Relaxed surfaces of SnMgF6 (P-31c)

Miller indices refer to the conventional cell with roughly a = 4.9 Å, c = 9.2 Å. A slab's termination, or an adsorbate's site, needn't be the most stable one. Unless it was free, the lattice is the bulk crystal's, which may come from another functional.

A (10-10) slab (36 F, 6 Mg and 6 Sn atoms), relaxed in r2SCAN+rVV10:
48
Lattice="4.9337 0 0 0 9.3385 0 0 0 25.7305" pbc="T T F"
F 1.77 5.652 7.069
F 3.163 8.356 7.069
F 1.454 1.182 7.282
F 3.479 3.487 7.282
Mg 0 2.335 7.684
Sn 2.545 4.776 8.558
Sn 2.389 9.231 8.558
F 3.964 1.103 8.655
F 0.97 3.567 8.655
F 4.18 5.837 8.67
F 0.754 8.171 8.67
F 1.654 5.89 9.931
F 3.279 8.118 9.931
F 1.698 1.13 9.96
F 3.236 3.539 9.96
Mg 0 7.004 10.039
Mg 2.467 2.335 11.369
F 4.228 5.822 11.436
F 0.706 8.186 11.436
F 4.027 1.131 11.525
F 0.907 3.538 11.525
F 1.579 1.169 12.72
F 3.355 3.5 12.72
Sn 0 0 12.865
Sn 0 4.669 12.865
F 1.579 5.838 13.011
F 3.355 8.169 13.011
F 4.027 5.801 14.205
F 0.907 8.207 14.205
F 4.228 1.153 14.295
F 0.706 3.517 14.295
Mg 2.467 7.004 14.362
Mg 0 2.335 15.691
F 1.654 1.221 15.799
F 3.279 3.449 15.799
F 1.698 5.799 15.77
F 3.236 8.209 15.77
F 4.18 1.167 17.061
F 0.754 3.502 17.061
F 3.964 5.772 17.075
F 0.97 8.236 17.075
Sn 2.545 0.107 17.173
Sn 2.389 4.562 17.173
Mg 0 7.004 18.046
F 1.454 5.851 18.449
F 3.479 8.157 18.449
F 1.77 0.982 18.662
F 3.163 3.687 18.662

A (11-24) slab (84 F, 14 Mg and 14 Sn atoms), relaxed in r2SCAN+rVV10:
112
Lattice="8.5455 0 0 0 13.5858 0 0 0 27.3923" pbc="T T F"
F 1.031 3.693 6.971
F 7.515 10.486 6.971
F 6.672 3.466 7.295
F 1.874 10.259 7.295
F 8.187 1.363 8.106
F 0.358 8.156 8.106
Sn 8.266 3.38 8.318
Sn 0.28 10.173 8.318
F 8.437 5.315 8.84
F 5.651 5.598 8.831
Mg 1.175 6.65 8.828
F 0.108 12.108 8.84
F 2.895 12.391 8.831
Mg 7.37 13.443 8.828
F 2.854 5.814 8.899
F 5.691 12.607 8.899
F 1.288 3.017 9.573
F 7.258 9.81 9.573
F 3.996 3.491 9.947
F 4.549 10.284 9.947
F 7.208 3.208 10.014
F 1.338 10.001 10.014
Sn 4.344 5.443 10.191
Sn 4.201 12.236 10.191
F 4.103 0.645 10.428
Mg 2.749 2.06 10.38
F 4.442 7.438 10.428
Mg 5.797 8.853 10.38
F 7.269 0.454 10.634
F 1.276 7.247 10.634
F 1.436 0.628 10.752
F 7.11 7.421 10.752
F 5.703 5.051 11.582
F 2.842 11.844 11.582
F 3.034 5.329 11.686
F 5.512 12.121 11.686
F 8.435 5.198 11.771
F 0.111 11.99 11.771
Mg 7.109 3.717 11.888
Mg 1.436 10.51 11.888
Sn 0.033 0.347 12.111
Sn 8.512 7.139 12.111
F 8.452 2.304 12.296
F 2.899 2.376 12.291
F 5.674 2.404 12.335
F 0.093 9.097 12.296
F 2.872 9.197 12.335
F 5.647 9.169 12.291
F 7.098 0.074 13.381
F 4.325 0.219 13.436
F 1.447 6.867 13.381
F 4.221 7.011 13.436
F 1.371 0.226 13.535
F 7.174 7.019 13.535
Sn 4.273 2.166 13.696
Mg 2.916 5.562 13.696
Sn 4.273 8.958 13.696
Mg 5.63 12.355 13.696
F 7.174 4.105 13.858
F 1.371 10.898 13.858
F 4.221 4.113 13.956
F 1.447 4.257 14.011
F 4.325 10.906 13.956
F 7.098 11.05 14.011
F 2.872 1.927 15.058
F 0.093 2.027 15.096
F 5.647 1.955 15.101
F 2.899 8.748 15.101
F 5.674 8.72 15.058
F 8.452 8.82 15.096
Sn 8.512 3.985 15.281
Sn 0.033 10.777 15.281
Mg 1.436 0.614 15.505
Mg 7.109 7.407 15.505
F 8.435 5.927 15.621
F 0.111 12.719 15.621
F 3.034 5.795 15.706
F 5.512 12.588 15.706
F 5.703 6.073 15.81
F 2.842 12.865 15.81
F 7.11 3.703 16.64
F 1.436 10.496 16.64
F 1.276 3.877 16.758
F 7.269 10.67 16.758
Mg 5.797 2.271 17.012
F 4.442 3.686 16.964
Mg 2.749 9.064 17.012
F 4.103 10.479 16.964
Sn 4.344 5.681 17.202
Sn 4.201 12.474 17.202
F 4.549 0.84 17.445
F 1.338 1.123 17.379
F 3.996 7.633 17.445
F 7.208 7.916 17.379
F 7.258 1.314 17.819
F 1.288 8.107 17.819
F 2.854 5.31 18.493
F 5.691 12.103 18.493
Mg 1.175 4.474 18.564
F 5.651 5.526 18.561
F 8.437 5.809 18.552
Mg 7.37 11.267 18.564
F 2.895 12.319 18.561
F 0.108 12.602 18.552
Sn 0.28 0.952 19.075
Sn 8.266 7.744 19.075
F 0.358 2.968 19.286
F 8.187 9.761 19.286
F 1.874 0.865 20.097
F 6.672 7.658 20.097
F 7.515 0.638 20.421
F 1.031 7.431 20.421

A (10-12) slab (48 F, 8 Mg and 8 Sn atoms), relaxed in r2SCAN+rVV10:
64
Lattice="4.9337 0 0 0 12.6583 0 0 0 27.4511" pbc="T T F"
F 3.074 4.058 7.086
F 0.901 10.554 7.118
F 3.335 9.458 8.145
F 0.799 2.914 8.245
F 4.267 12.248 8.525
F 1.37 5.745 8.663
Mg 4.802 1.347 8.794
Sn 2.356 4.041 8.837
Sn 4.928 10.304 8.764
F 3.2 2.253 9.176
F 0.697 8.464 9.2
F 3.927 5.051 9.535
Mg 0.005 6.74 9.636
F 1.505 11.165 9.78
F 3.336 7.501 10.429
F 0.751 1.237 10.454
F 4.074 10.38 10.597
F 1.746 3.933 10.721
F 3.362 0.221 11.432
F 0.89 6.651 11.357
Mg 2.473 11.081 11.461
F 1.783 9.269 11.881
F 4.039 2.817 11.966
Sn 2.483 7.465 12.202
Sn 4.924 1.07 12.284
F 3.186 5.63 12.415
F 0.926 12.006 12.394
Mg 2.447 3.806 12.598
F 1.576 2.058 12.902
F 4.087 8.224 13.05
F 3.22 11.032 13.36
F 0.867 4.616 13.489
F 1.6 7.399 13.962
F 4.181 0.983 14.091
F 3.313 3.791 14.401
F 0.89 9.957 14.549
Mg 0.02 8.209 14.853
F 4.215 6.384 15.036
F 1.541 0.008 15.058
Sn 4.918 4.55 15.249
Sn 2.476 10.945 15.167
F 3.361 9.198 15.485
F 0.684 2.745 15.57
Mg 4.928 0.933 15.99
F 4.038 11.794 16.019
F 1.577 5.364 16.094
F 0.721 8.082 16.73
F 3.327 1.635 16.854
F 4.065 4.514 17.022
F 1.716 10.778 16.997
F 0.961 0.85 17.671
Mg 2.462 5.275 17.815
F 3.473 6.964 17.916
F 1.77 3.551 18.252
F 4.201 9.761 18.275
Sn 0.11 7.973 18.614
Sn 2.472 1.71 18.687
Mg 2.599 10.668 18.657
F 1.097 6.27 18.788
F 3.134 12.425 18.926
F 1.668 9.1 19.207
F 4.066 2.557 19.306
F 1.566 1.461 20.333
F 4.327 7.956 20.365

A (2-1-14) slab (84 F, 14 Mg and 14 Sn atoms), relaxed in r2SCAN+rVV10:
112
Lattice="8.5455 0 0 0 13.5858 0 0 0 28.3653" pbc="T T F"
F 0.267 0.102 7.048
F 8.278 6.895 7.048
F 1.45 5.183 8.733
F 7.096 11.976 8.733
F 4.329 4.846 8.807
F 7.276 4.882 8.753
F 4.216 11.639 8.807
F 1.269 11.675 8.753
Sn 0.022 6.443 8.864
Sn 8.524 13.236 8.864
F 7.304 1.279 9.025
F 1.242 8.072 9.025
F 1.486 0.871 9.415
Mg 7.175 3.117 9.357
F 7.06 7.664 9.415
Mg 1.37 9.91 9.357
F 2.951 3.029 10.511
F 5.67 3.213 10.493
F 5.594 9.822 10.511
F 2.876 10.006 10.493
F 8.536 3.215 10.672
Sn 4.196 4.57 10.677
F 0.009 10.008 10.672
Sn 4.35 11.363 10.677
Mg 2.655 1.145 10.918
F 0.114 6.214 10.874
Mg 5.891 7.938 10.918
F 8.431 13.007 10.874
F 5.529 6.039 10.978
F 3.016 12.832 10.978
F 2.82 5.925 11.08
F 5.726 12.718 11.08
F 4.103 1.383 12.248
F 4.442 8.176 12.248
F 1.368 1.514 12.298
F 7.186 1.451 12.262
F 1.359 8.244 12.262
F 7.178 8.307 12.298
Mg 1.4 6.258 12.371
Mg 7.145 13.051 12.371
Sn 8.513 2.863 12.617
F 4.322 4.258 12.641
Sn 0.032 9.656 12.617
F 4.223 11.051 12.641
F 1.301 4.303 12.754
F 7.244 11.096 12.754
F 7.071 4.17 12.873
F 1.474 10.963 12.873
F 0.056 6.41 13.831
F 2.826 6.556 13.773
F 8.49 13.203 13.831
F 5.719 13.349 13.773
F 5.583 6.384 13.97
F 2.963 13.177 13.97
Sn 4.273 1.044 14.183
Mg 5.569 4.44 14.183
Sn 4.273 7.837 14.183
Mg 2.976 11.233 14.183
F 5.583 2.497 14.395
F 2.963 9.289 14.395
F 0.056 2.471 14.534
F 8.49 9.264 14.534
F 2.826 2.325 14.592
F 5.719 9.118 14.592
F 7.071 4.711 15.492
F 1.474 11.504 15.492
F 1.301 4.577 15.611
F 7.244 11.37 15.611
F 4.322 4.623 15.724
Sn 8.513 6.018 15.749
F 4.223 11.416 15.724
Sn 0.032 12.811 15.749
Mg 1.4 2.623 15.995
Mg 7.145 9.416 15.995
F 1.359 0.637 16.104
F 7.178 0.574 16.068
F 4.442 0.705 16.117
F 1.368 7.367 16.068
F 7.186 7.43 16.104
F 4.103 7.498 16.117
F 2.82 2.956 17.285
F 5.726 9.749 17.285
Mg 5.891 0.942 17.447
F 5.529 2.842 17.387
Mg 2.655 7.735 17.447
F 3.016 9.635 17.387
F 0.114 2.667 17.491
F 8.431 9.46 17.491
Sn 4.196 4.311 17.689
F 8.536 5.666 17.693
Sn 4.35 11.103 17.689
F 0.009 12.459 17.693
F 5.67 5.668 17.873
F 2.951 5.851 17.854
F 2.876 12.461 17.873
F 5.594 12.644 17.854
F 7.06 1.217 18.95
Mg 7.175 5.763 19.009
F 1.486 8.01 18.95
Mg 1.37 12.556 19.009
F 1.242 0.809 19.34
F 7.304 7.602 19.34
Sn 0.022 2.437 19.501
Sn 8.524 9.23 19.501
F 1.45 3.698 19.633
F 4.329 4.035 19.558
F 7.276 3.998 19.612
F 7.096 10.491 19.633
F 1.269 10.791 19.612
F 4.216 10.828 19.558
F 8.278 1.986 21.318
F 0.267 8.779 21.318

A (0001) slab (48 F, 8 Mg and 8 Sn atoms), relaxed in r2SCAN+rVV10:
64
Lattice="4.9337 0 0 0 8.5455 0 0 0 32.997" pbc="T T F"
F 1.149 1.607 8.36
F 0.972 4.205 8.367
F 3.339 8.469 8.404
F 3.266 5.559 8.473
F 0.859 7.436 8.475
F 3.648 2.525 8.626
Sn 0.018 0.463 9.342
Sn 2.557 3.936 9.365
Mg 2.489 7.043 9.424
F 1.66 5.623 10.537
F 4.163 7.272 10.527
F 1.639 0.055 10.606
F 3.996 4.338 10.696
F 1.736 2.777 10.754
F 4.142 1.354 10.878
Mg 0.006 5.727 11.702
Mg 2.468 1.398 11.929
F 0.905 4.437 12.939
F 0.699 7.137 12.932
F 0.873 1.305 13.047
F 3.386 5.638 12.979
F 3.308 0.045 13.07
F 3.188 2.832 13.061
Sn 2.47 4.322 14.129
Sn 0.001 8.499 14.183
F 4.233 1.393 15.332
F 1.562 2.995 15.28
F 4.045 4.189 15.309
F 1.754 5.742 15.292
F 4.071 7.172 15.347
F 1.604 8.429 15.325
Mg 4.926 2.849 16.467
Mg 2.474 7.122 16.53
F 3.329 2.9 17.65
F 0.713 1.47 17.705
F 0.863 4.156 17.672
F 3.168 5.666 17.665
F 0.905 7.268 17.717
F 3.355 8.462 17.688
Sn 2.465 4.226 18.814
Sn 4.931 0.049 18.868
F 4.093 4.317 19.927
F 4.213 7.105 19.936
F 4.014 1.365 20.018
F 1.594 5.578 19.95
F 1.562 0.165 20.058
F 1.768 2.864 20.065
Mg 4.932 5.671 21.068
Mg 2.461 1.454 21.295
F 3.258 5.627 22.119
F 0.731 7.05 22.243
F 3.404 0.065 22.301
F 0.828 4.327 22.391
F 0.807 1.351 22.46
F 3.238 2.999 22.47
Mg 4.912 2.77 23.573
Sn 4.843 8.208 23.632
Sn 2.449 4.736 23.655
F 3.753 6.798 24.371
F 4.134 1.286 24.524
F 1.608 3.163 24.522
F 4.062 4.196 24.593
F 1.318 5.879 24.637
F 1.494 8.478 24.63

A (10-10) slab (60 F, 10 Mg and 10 Sn atoms), relaxed in r2SCAN+rVV10 with the first 30 atoms held:
80
Lattice="4.9337 0 0 0 9.3385 0 0 0 34.276" pbc="T T F"
F 1.595 5.825 12.969
F 3.339 8.182 12.969
F 4.047 5.825 14.194
F 0.887 8.182 14.194
F 4.226 1.156 14.298
F 0.708 3.513 14.298
Mg 2.467 7.004 14.29
Mg 0 2.335 15.714
F 1.759 5.825 15.705
F 3.175 8.182 15.705
F 1.58 1.156 15.809
F 3.354 3.513 15.809
F 4.061 1.156 17.035
F 0.872 3.513 17.035
Sn 2.467 0 17.138
Sn 2.467 4.669 17.138
F 4.061 5.825 17.241
F 0.872 8.182 17.241
F 1.58 5.825 18.467
F 3.354 8.182 18.467
F 1.759 1.156 18.571
F 3.175 3.513 18.571
Mg 0 7.004 18.562
Mg 2.467 2.335 19.986
F 4.226 5.825 19.978
F 0.708 8.182 19.978
F 4.047 1.156 20.082
F 0.887 3.513 20.082
F 1.595 1.156 21.307
F 3.339 3.513 21.307
F 1.77 5.652 7.07
F 3.164 8.356 7.07
F 1.454 1.181 7.283
F 3.48 3.488 7.283
Mg 0 2.335 7.687
Sn 2.544 4.777 8.559
Sn 2.389 9.231 8.559
F 3.963 1.103 8.658
F 0.971 3.567 8.658
F 4.18 5.837 8.673
F 0.754 8.171 8.673
F 1.654 5.891 9.932
F 3.279 8.117 9.932
F 1.699 1.128 9.963
F 3.235 3.541 9.963
Mg 0 7.004 10.042
Mg 2.467 2.335 11.371
F 4.228 5.818 11.437
F 0.706 8.189 11.437
F 4.032 1.14 11.525
F 0.902 3.53 11.525
F 1.581 1.168 12.725
F 3.353 3.501 12.725
Sn 4.931 0.005 12.866
Sn 0.003 4.665 12.866
Sn 4.931 4.674 21.41
Sn 0.003 9.334 21.41
F 1.581 5.837 21.551
F 3.353 8.17 21.551
F 4.228 1.149 22.839
F 0.706 3.52 22.839
F 4.032 5.809 22.751
F 0.902 8.199 22.751
Mg 2.467 7.004 22.905
Mg 0 2.335 24.234
F 1.654 1.221 24.344
F 3.279 3.448 24.344
F 1.699 5.797 24.313
F 3.235 8.21 24.313
F 4.18 1.167 25.603
F 0.754 3.502 25.603
F 3.963 5.772 25.618
F 0.971 8.236 25.618
Sn 2.544 0.108 25.717
Sn 2.389 4.561 25.717
Mg 0 7.004 26.589
F 1.454 5.85 26.993
F 3.48 8.157 26.993
F 1.77 0.983 27.206
F 3.164 3.686 27.206
